Relaxed structures: R-3m Sb2Te3(0001) on Fm-3m MgO(100)

5 cells of Sb2Te3(0001) on 9 of MgO(100), with [1-210] along [001]; the film is strained by +1.6% and −2.3% in the plane and +0.3% along its normal. The learned potential PET-MAD placed the film on the substrate, for up to three pairs of terminations. DFT then relaxed up to 6 Å on each side of the interface, with the rest of the substrate held and the rest of the film rigid, and the same atoms of each slab alone.

The strained slab of R-3m Sb2Te3(0001) alone (30 Sb and 45 Te atoms), relaxed in r2SCAN+rVV10:
75
Lattice="2.9591 2.9591 0 -14.7953 11.8363 0 0 0 43.2" pbc="T T F"
Te 0.598 0.945 7.519
Te -0.585 5.088 7.521
Te -4.726 6.269 7.516
Te -8.87 7.453 7.519
Te -10.054 11.598 7.52
Sb 1.177 3.332 9.218
Sb -2.966 4.517 9.218
Sb -7.107 5.697 9.215
Sb -8.292 9.841 9.215
Sb -12.435 11.026 9.216
Te -1.226 2.772 11.199
Te -2.41 6.914 11.199
Te -6.553 8.097 11.199
Te -10.696 9.281 11.197
Te -11.879 13.424 11.199
Sb 0.509 1.034 13.171
Sb -0.674 5.176 13.171
Sb -4.817 6.36 13.171
Sb -8.96 7.544 13.171
Sb -10.143 11.686 13.171
Te 1.089 3.411 14.878
Te -3.053 4.595 14.878
Te -7.196 5.778 14.878
Te -8.38 9.921 14.878
Te -12.523 11.105 14.878
Te -1.218 2.763 17.919
Te -2.402 6.905 17.919
Te -6.544 8.089 17.919
Te -10.687 9.272 17.919
Te -11.871 13.415 17.919
Sb 0.546 0.999 19.625
Sb -0.638 5.142 19.625
Sb -4.78 6.325 19.625
Sb -8.923 7.509 19.625
Sb -10.107 11.652 19.625
Te 1.119 3.383 21.604
Te -3.023 4.566 21.604
Te -7.166 5.75 21.604
Te -8.35 9.893 21.604
Te -12.492 11.076 21.604
Sb -1.266 2.809 23.583
Sb -2.45 6.952 23.583
Sb -6.592 8.135 23.583
Sb -10.735 9.319 23.583
Sb -11.919 13.462 23.583
Te 0.497 1.044 25.289
Te -0.686 5.186 25.289
Te -4.829 6.37 25.289
Te -8.972 7.554 25.289
Te -10.155 11.697 25.289
Te 1.149 3.354 28.331
Te -2.994 4.538 28.331
Te -7.136 5.722 28.331
Te -8.32 9.864 28.331
Te -12.462 11.048 28.331
Sb -1.229 2.774 30.036
Sb -2.413 6.917 30.036
Sb -6.556 8.101 30.036
Sb -10.698 9.284 30.036
Sb -11.882 13.427 30.036
Te 0.51 1.035 32.007
Te -0.673 5.177 32.007
Te -4.816 6.361 32.007
Te -8.959 7.545 32.007
Te -10.143 11.687 32.007
Sb 1.074 3.435 33.987
Sb -3.069 4.619 33.987
Sb -7.212 5.802 33.987
Sb -8.395 9.945 33.987
Sb -12.538 11.129 33.987
Te -1.312 2.86 35.684
Te -2.496 7.003 35.684
Te -6.638 8.186 35.684
Te -10.781 9.37 35.684
Te -11.965 13.512 35.684
